Relaxed structures from a DFT study of the aqueous cleavage of the In-O bond of In(OH)2(H2O)-OIn(OH)2(H2O) (a cluster model of In2O3) by oxalic acid; 3 further explicit waters

They can include metastable forms and fragments. Learned potentials proposed many of the starting structures.

The reactants' complex (2 C, 16 H, 2 In and 14 O atoms, singlet), relaxed in B3LYP-D4 in a continuum of water:
34
pbc="F F F"
O 2.229 1.585 1.333
In 2.272 1.173 -0.705
O 3.585 1.634 -2.204
O 1.305 3.213 -1.034
O 0.36 0.297 -1.078
In -1.314 1.067 -0.029
O -2.604 0.478 -1.787
O -1.228 3.101 -0.289
O -2.763 -0.19 1.042
O -1.023 -1.351 2.758
C -0.618 -2.424 2.198
O -0.972 -3.581 2.487
C 0.397 -2.237 1.054
O -0.04 -2.263 -0.132
O 1.596 -2.042 1.385
O 3.16 -0.883 -0.339
O -2.63 -2.072 -0.869
O -0.248 1.091 1.894
H 2.825 0.986 1.809
H 4.211 0.903 -2.316
H 0.325 3.253 -0.789
H 1.364 3.504 -1.958
H -0.355 0.195 2.315
H -1.843 3.392 -0.98
H 0.751 1.259 1.747
H -2.295 -0.604 1.816
H -2.175 0.679 -2.636
H 3.237 -1.414 -1.148
H 2.56 -1.407 0.29
H -2.7 -0.509 -1.747
H -1.694 -2.274 -0.595
H -3.069 -2.918 -1.041
H -2.982 -0.966 0.461
H 0.376 -0.675 -0.914

The products' complex (2 C, 16 H, 2 In and 14 O atoms, singlet), relaxed in B3LYP-D4 in a continuum of water:
34
pbc="F F F"
O 0.434 -2.312 -1.416
In 1.183 -1.044 0.238
O 2.004 0.252 -1.153
O 2.224 -2.371 1.419
O -0.921 -1.098 0.83
In -1.456 0.944 -2.603
O -2.9 1.33 -4.006
O 0.633 0.721 -3.219
O -1.544 -1.148 -2.463
O -0.575 2.409 1.221
C -0.943 2.25 0.054
O -1.461 1.169 -0.411
C -0.773 3.41 -0.984
O -0.452 4.53 -0.579
O -0.984 3.084 -2.204
O 1.426 0.57 1.817
O -1.156 -1.162 3.467
O 1.539 -1.336 3.78
H 1.092 -2.452 -2.117
H 2.269 1.082 -0.727
H 1.876 -1.876 3.009
H 1.986 -3.283 1.194
H -0.214 -1.295 3.734
H 0.988 1.523 -3.636
H 2.152 -1.471 4.518
H -0.387 -1.843 -1.868
H 1.223 0.544 -2.375
H 0.667 1.198 1.789
H 1.428 0.131 2.7
H -3.024 2.288 -4.085
H -1.627 -1.952 3.773
H -1.044 -1.105 1.827
H -2.35 -1.435 -2.007
H -1.308 -0.249 0.484

An intermediate (2 C, 16 H, 2 In and 14 O atoms, singlet), relaxed in B3LYP-D4 in a continuum of water:
34
pbc="F F F"
O 1.717 -1.344 1.825
In 2.312 -0.169 0.22
O 1.669 1.769 1.25
O 2.582 -2.076 -0.969
O 0.593 0.22 -0.989
In -1.413 -0.211 -0.228
O -1.89 -1.727 -1.569
O -0.742 -1.784 1.229
O -2.159 1.49 -1.545
O -4.179 1.069 2.675
C -3.234 0.825 1.922
O -3.271 0.026 0.92
C -1.857 1.537 2.187
O -1.744 2.308 3.138
O -0.921 1.247 1.353
O 4.173 0.469 -0.328
O 0.289 -3.251 -1.522
O 0.153 2.822 -1.701
H 1.759 -0.836 2.65
H 0.687 1.69 1.414
H 1.706 -2.508 -1.22
H 3.062 -1.935 -1.801
H 0.505 1.947 -1.404
H -0.766 -2.666 0.822
H 0.321 3.425 -0.96
H -2.906 1.967 -1.149
H 2.083 1.9 2.118
H 4.304 1.38 -0.025
H -0.534 -2.683 -1.615
H -2.112 -1.352 -2.435
H 0.693 -0.239 -1.839
H 0.307 -3.824 -2.303
H -1.417 2.153 -1.639
H 0.231 -1.64 1.519

An intermediate (2 C, 16 H, 2 In and 14 O atoms, singlet), relaxed in B3LYP-D4 in a continuum of water:
34
pbc="F F F"
O -0.129 -0.805 2.822
In -0.474 -2.076 0.985
O -1.865 -3.295 1.862
O -0.946 -3.084 -1.005
O -0.941 -0.185 0.094
In 0.648 1.312 -0.087
O 1.181 1.199 1.938
O 2.194 -0.209 -0.651
O -0.856 2.926 0.38
O -0.302 1.439 -4.317
C -0.04 0.986 -3.196
O 0.212 1.723 -2.169
C 0.003 -0.54 -3.001
O 1.125 -1.094 -3.078
O -1.099 -1.101 -2.742
O 1.575 -2.321 0.727
O -2.673 1.356 1.526
O 2.193 2.947 -0.429
H 0.37 -1.267 3.514
H -1.963 -3.046 2.793
H -1.007 -2.411 -1.751
H -1.796 -3.552 -0.993
H 2.274 3.582 0.303
H 2.053 -0.493 -1.582
H 2.03 3.481 -1.226
H -0.488 3.622 0.949
H 0.44 0.009 2.538
H 1.757 -3.109 0.193
H 2.018 -1.056 -0.106
H 2.132 1.036 2.024
H -2.145 0.644 1.087
H -2.538 1.22 2.477
H -1.598 2.5 0.9
H -1.346 -0.337 -0.779
